Relaxed surfaces of NaCaPt6Au2B2 (P6/mmm)

Miller indices refer to the conventional cell with roughly a = 5.5 Å, c = 7.6 Å. A slab's termination, or an adsorbate's site, needn't be the most stable one. Unless it was free, the lattice is the bulk crystal's, which may come from another functional.

A (0001) slab (4 Au, 4 B, 2 Ca, 2 Na and 12 Pt atoms), relaxed in r2SCAN with the first 12 atoms held:
24
Lattice="5.5135 0 0 -2.7568 4.7748 0 0 0 27.8342" pbc="T T F"
Pt 2.757 0 6.255
Pt -1.378 2.387 6.255
Pt 1.378 2.387 6.255
Ca 0 0 7.619
B 2.757 1.592 7.693
B 0 3.183 7.693
Pt 2.757 0 9.224
Pt -1.378 2.387 9.224
Pt 1.378 2.387 9.224
Na 0 0 11.511
Au 2.757 1.592 11.511
Au 0 3.183 11.511
Pt 2.757 0 13.819
Pt -1.378 2.387 13.819
Pt 1.378 2.387 13.819
Ca 0 0 15.222
B 2.757 1.592 15.295
B 0 3.183 15.295
Pt 2.757 0 16.743
Pt -1.378 2.387 16.743
Pt 1.378 2.387 16.743
Na 0 0 18.793
Au 2.757 1.592 19.057
Au 0 3.183 19.057

A (0001) slab with H added as an adsorbate (12 Au, 12 B, 6 Ca, 1 H, 6 Na and 36 Pt atoms), relaxed in r2SCAN with the first 36 atoms held:
73
Lattice="0 9.5497 0 -8.2703 4.7748 0 0 0 27.8342" pbc="T T F"
Au -2.757 1.592 6.27
Au -5.514 3.183 6.27
Au 0 3.183 6.27
Au -5.514 6.366 6.27
Au 0 6.366 6.27
Au -2.757 7.958 6.27
Na 0 0 6.491
Na -2.757 4.775 6.491
Na -5.514 9.55 6.491
Pt -4.135 2.387 8.585
Pt -1.378 2.387 8.585
Pt -5.514 4.775 8.585
Pt 0 4.775 8.585
Pt -6.892 7.162 8.585
Pt -4.135 7.162 8.585
Pt -1.378 7.162 8.585
Pt -2.757 9.55 8.585
Pt -6.892 11.937 8.585
Ca 0 0 10.041
B -2.757 1.592 10.041
B -5.514 3.183 10.041
B 0 3.183 10.041
Ca -2.757 4.775 10.041
B -5.514 6.366 10.041
B 0 6.366 10.041
B -2.757 7.958 10.041
Ca -5.514 9.55 10.041
Pt -4.135 2.387 11.511
Pt -1.378 2.387 11.511
Pt -5.514 4.775 11.511
Pt 0 4.775 11.511
Pt -6.892 7.162 11.511
Pt -4.135 7.162 11.511
Pt -1.378 7.162 11.511
Pt -2.757 9.55 11.511
Pt -6.892 11.937 11.511
Au -2.752 1.591 13.807
Au -5.516 3.187 13.807
Au -0.002 3.188 13.807
Au -5.508 6.367 13.807
Au -0.058 6.403 13.836
Au -2.696 7.926 13.836
Na -8.26 4.792 13.921
Na -2.765 4.761 13.92
Na -5.513 9.55 13.922
Pt -4.127 2.402 16.093
Pt -1.378 2.386 16.101
Pt -5.514 4.774 16.101
Pt -6.901 7.146 16.095
Pt -4.156 7.167 16.096
Pt -8.255 9.534 16.096
Pt -2.773 9.564 16.097
Pt -6.871 11.931 16.097
Pt -1.379 7.161 16.236
B -2.763 1.602 17.636
B -5.502 3.183 17.636
B -5.528 6.363 17.636
B -8.266 7.944 17.636
B -2.822 7.993 17.607
B -8.207 11.102 17.607
Ca -8.26 4.793 17.73
Ca -2.77 4.752 17.727
Ca -5.516 9.546 17.716
Pt -1.38 7.16 19.037
Pt -4.131 2.395 19.086
Pt -1.379 2.386 19.084
Pt -5.514 4.774 19.084
Pt -6.898 7.152 19.087
Pt -4.148 7.16 19.067
Pt -8.266 9.538 19.067
Pt -2.764 9.559 19.065
Pt -6.88 11.936 19.065
H -1.384 7.153 20.614

A (0001) slab with H added as an adsorbate (12 Au, 12 B, 6 Ca, 1 H, 6 Na and 36 Pt atoms), relaxed in r2SCAN with the first 36 atoms held:
73
Lattice="0 9.5497 0 -8.2703 4.7748 0 0 0 27.8342" pbc="T T F"
Au -2.757 1.592 6.27
Au -5.514 3.183 6.27
Au 0 3.183 6.27
Au -5.514 6.366 6.27
Au 0 6.366 6.27
Au -2.757 7.958 6.27
Na 0 0 6.491
Na -2.757 4.775 6.491
Na -5.514 9.55 6.491
Pt -4.135 2.387 8.585
Pt -1.378 2.387 8.585
Pt -5.514 4.775 8.585
Pt 0 4.775 8.585
Pt -6.892 7.162 8.585
Pt -4.135 7.162 8.585
Pt -1.378 7.162 8.585
Pt -2.757 9.55 8.585
Pt -6.892 11.937 8.585
Ca 0 0 10.041
B -2.757 1.592 10.041
B -5.514 3.183 10.041
B 0 3.183 10.041
Ca -2.757 4.775 10.041
B -5.514 6.366 10.041
B 0 6.366 10.041
B -2.757 7.958 10.041
Ca -5.514 9.55 10.041
Pt -4.135 2.387 11.511
Pt -1.378 2.387 11.511
Pt -5.514 4.775 11.511
Pt 0 4.775 11.511
Pt -6.892 7.162 11.511
Pt -4.135 7.162 11.511
Pt -1.378 7.162 11.511
Pt -2.757 9.55 11.511
Pt -6.892 11.937 11.511
Au -2.757 1.611 13.839
Au -0.03 3.163 13.817
Au -5.505 6.36 13.805
Au -0.009 6.36 13.805
Au -2.757 7.974 13.812
Au -5.483 12.713 13.817
Na -2.757 4.785 13.916
Na -5.525 9.538 13.919
Na -8.259 14.313 13.919
Pt -5.524 4.773 16.098
Pt -4.132 7.15 16.1
Pt -1.381 7.15 16.1
Pt -6.874 7.169 16.085
Pt -8.26 9.548 16.098
Pt -2.757 9.536 16.111
Pt -6.91 11.943 16.085
Pt -1.362 2.375 16.17
Pt -4.151 11.925 16.17
B -2.757 1.597 17.635
B -5.55 3.208 17.622
B -5.51 6.369 17.632
B -0.004 6.369 17.632
B -2.757 7.946 17.633
B -8.234 7.982 17.622
Ca -2.757 4.801 17.724
Ca -5.523 9.54 17.715
Ca -8.261 14.314 17.715
Pt -2.757 9.544 19.046
Pt -4.115 2.422 19.11
Pt -1.399 2.422 19.11
Pt -5.525 4.792 19.083
Pt -6.911 7.159 19.065
Pt -4.146 7.166 19.083
Pt -1.367 7.166 19.083
Pt -8.259 9.566 19.083
Pt -6.872 11.934 19.065
H -2.757 2.568 20.249

A (0001) slab with H added as an adsorbate (12 Au, 12 B, 6 Ca, 1 H, 6 Na and 36 Pt atoms), relaxed in r2SCAN with the first 36 atoms held:
73
Lattice="0 9.5497 0 -8.2703 4.7748 0 0 0 27.8342" pbc="T T F"
Au -2.757 1.592 6.27
Au -5.514 3.183 6.27
Au 0 3.183 6.27
Au -5.514 6.366 6.27
Au 0 6.366 6.27
Au -2.757 7.958 6.27
Na 0 0 6.491
Na -2.757 4.775 6.491
Na -5.514 9.55 6.491
Pt -4.135 2.387 8.585
Pt -1.378 2.387 8.585
Pt -5.514 4.775 8.585
Pt 0 4.775 8.585
Pt -6.892 7.162 8.585
Pt -4.135 7.162 8.585
Pt -1.378 7.162 8.585
Pt -2.757 9.55 8.585
Pt -6.892 11.937 8.585
Ca 0 0 10.041
B -2.757 1.592 10.041
B -5.514 3.183 10.041
B 0 3.183 10.041
Ca -2.757 4.775 10.041
B -5.514 6.366 10.041
B 0 6.366 10.041
B -2.757 7.958 10.041
Ca -5.514 9.55 10.041
Pt -4.135 2.387 11.511
Pt -1.378 2.387 11.511
Pt -5.514 4.775 11.511
Pt 0 4.775 11.511
Pt -6.892 7.162 11.511
Pt -4.135 7.162 11.511
Pt -1.378 7.162 11.511
Pt -2.757 9.55 11.511
Pt -6.892 11.937 11.511
Au -2.757 1.592 13.842
Au -5.49 3.17 13.817
Au -0.024 3.17 13.817
Au -5.514 6.366 13.808
Au 0 6.366 13.808
Au -2.757 7.985 13.817
Na -8.259 4.768 13.925
Na -2.757 4.788 13.925
Na -5.525 9.543 13.925
Pt -5.53 4.781 16.101
Pt -4.132 7.145 16.101
Pt -1.381 7.145 16.101
Pt -6.878 7.173 16.101
Pt -8.254 9.556 16.101
Pt -6.906 11.948 16.101
Pt -4.15 2.396 16.151
Pt -1.364 2.396 16.151
Pt -2.757 9.533 16.151
B -2.757 1.592 17.599
B -5.542 3.2 17.634
B -5.514 6.366 17.64
B 0 6.366 17.64
B -2.757 7.925 17.634
B -8.242 7.975 17.634
Ca -8.258 4.768 17.725
Ca -2.757 4.789 17.725
Ca -5.526 9.543 17.725
Pt -4.123 2.381 19.088
Pt -1.39 2.381 19.088
Pt -5.509 4.776 19.084
Pt -0.004 4.776 19.084
Pt -6.893 7.158 19.084
Pt -4.139 7.165 19.084
Pt -1.375 7.165 19.084
Pt -2.757 9.563 19.088
Pt -6.891 11.933 19.084
H -2.757 1.592 20.192

A (0001) slab with S added as an adsorbate (12 Au, 12 B, 6 Ca, 6 Na, 36 Pt and 1 S atoms), relaxed in r2SCAN with the first 36 atoms held:
73
Lattice="0 9.5497 0 -8.2703 4.7748 0 0 0 27.8342" pbc="T T F"
Au -2.757 1.592 6.27
Au -5.514 3.183 6.27
Au 0 3.183 6.27
Au -5.514 6.366 6.27
Au 0 6.366 6.27
Au -2.757 7.958 6.27
Na 0 0 6.491
Na -2.757 4.775 6.491
Na -5.514 9.55 6.491
Pt -4.135 2.387 8.585
Pt -1.378 2.387 8.585
Pt -5.514 4.775 8.585
Pt 0 4.775 8.585
Pt -6.892 7.162 8.585
Pt -4.135 7.162 8.585
Pt -1.378 7.162 8.585
Pt -2.757 9.55 8.585
Pt -6.892 11.937 8.585
Ca 0 0 10.041
B -2.757 1.592 10.041
B -5.514 3.183 10.041
B 0 3.183 10.041
Ca -2.757 4.775 10.041
B -5.514 6.366 10.041
B 0 6.366 10.041
B -2.757 7.958 10.041
Ca -5.514 9.55 10.041
Pt -4.135 2.387 11.511
Pt -1.378 2.387 11.511
Pt -5.514 4.775 11.511
Pt 0 4.775 11.511
Pt -6.892 7.162 11.511
Pt -4.135 7.162 11.511
Pt -1.378 7.162 11.511
Pt -2.757 9.55 11.511
Pt -6.892 11.937 11.511
Au -5.514 3.183 13.793
Au 0 3.183 13.793
Au -5.453 6.401 13.819
Au -0.061 6.401 13.819
Au -2.757 11.071 13.819
Na -2.757 4.745 13.936
Na -8.244 4.79 13.936
Au -2.757 7.958 13.879
Na -5.539 9.565 13.936
Pt -4.128 2.434 16.08
Pt -1.386 2.434 16.08
Pt -5.557 4.758 16.08
Pt -6.928 7.133 16.08
Pt -8.227 9.533 16.08
Pt -6.856 11.908 16.08
Pt -4.176 7.139 16.206
Pt -1.338 7.139 16.206
Pt -2.757 9.597 16.206
B -2.757 7.958 17.549
B -2.757 1.682 17.619
B -5.514 3.183 17.637
B 0 3.183 17.637
B -5.591 6.322 17.619
B -8.192 11.096 17.619
Ca -8.255 4.783 17.719
Ca -2.757 4.758 17.719
Ca -5.528 9.558 17.719
Pt -1.371 2.387 19.078
Pt -5.51 4.769 19.078
Pt -0.003 4.769 19.078
Pt -6.896 7.168 19.078
Pt -4.137 7.161 19.081
Pt -1.376 7.161 19.081
Pt -2.757 9.552 19.081
Pt -6.888 11.943 19.078
Pt -4.142 11.937 19.078
S -2.757 7.958 20.823

A (0001) slab with S added as an adsorbate (12 Au, 12 B, 6 Ca, 6 Na, 36 Pt and 1 S atoms), relaxed in r2SCAN with the first 36 atoms held:
73
Lattice="0 9.5497 0 -8.2703 4.7748 0 0 0 27.8342" pbc="T T F"
Pt -4.135 2.387 6.255
Pt -1.378 2.387 6.255
Pt -5.514 4.775 6.255
Pt 0 4.775 6.255
Pt -6.892 7.162 6.255
Pt -4.135 7.162 6.255
Pt -1.378 7.162 6.255
Pt -2.757 9.55 6.255
Pt -6.892 11.937 6.255
Ca 0 0 7.619
Ca -2.757 4.775 7.619
Ca -5.514 9.55 7.619
B -2.757 1.592 7.693
B -5.514 3.183 7.693
B 0 3.183 7.693
B -5.514 6.366 7.693
B 0 6.366 7.693
B -2.757 7.958 7.693
Pt -4.135 2.387 9.224
Pt -1.378 2.387 9.224
Pt -5.514 4.775 9.224
Pt 0 4.775 9.224
Pt -6.892 7.162 9.224
Pt -4.135 7.162 9.224
Pt -1.378 7.162 9.224
Pt -2.757 9.55 9.224
Pt -6.892 11.937 9.224
Na 0 0 11.511
Au -2.757 1.592 11.511
Au -5.514 3.183 11.511
Au 0 3.183 11.511
Na -2.757 4.775 11.511
Au -5.514 6.366 11.511
Au 0 6.366 11.511
Au -2.757 7.958 11.511
Na -5.514 9.55 11.511
Pt -4.13 2.396 13.796
Pt -1.38 2.389 13.807
Pt -5.512 4.774 13.807
Pt -6.895 7.158 13.833
Pt -4.145 7.16 13.815
Pt -1.379 7.161 13.804
Pt -8.268 9.54 13.815
Pt -2.76 9.555 13.842
Pt -6.885 11.937 13.842
B -2.735 1.638 15.316
B -5.484 3.226 15.316
B -0.035 3.151 15.306
Ca -8.257 4.798 15.252
Ca -2.765 4.761 15.283
B -5.524 6.32 15.306
B -0.013 6.369 15.261
B -2.749 7.948 15.261
Ca -5.5 9.573 15.344
Pt -0.018 4.779 16.695
Pt -6.906 7.138 16.749
Pt -4.122 7.149 16.695
Pt -1.363 7.189 16.731
Pt -2.703 9.582 16.725
Pt -6.891 12 16.725
Pt -4.111 2.43 16.757
Pt -1.368 2.393 16.857
Pt -5.514 4.786 16.857
Na -8.188 4.918 18.812
Na -2.869 4.58 19.145
Au -0.054 6.331 19.052
Au -5.414 6.923 19.087
Au -2.76 7.893 19.052
Au -7.838 8.323 19.087
Au -2.926 10.863 19.08
Au -5.67 12.447 19.08
Na -5.45 9.66 20.406
S -4.081 2.481 20.787
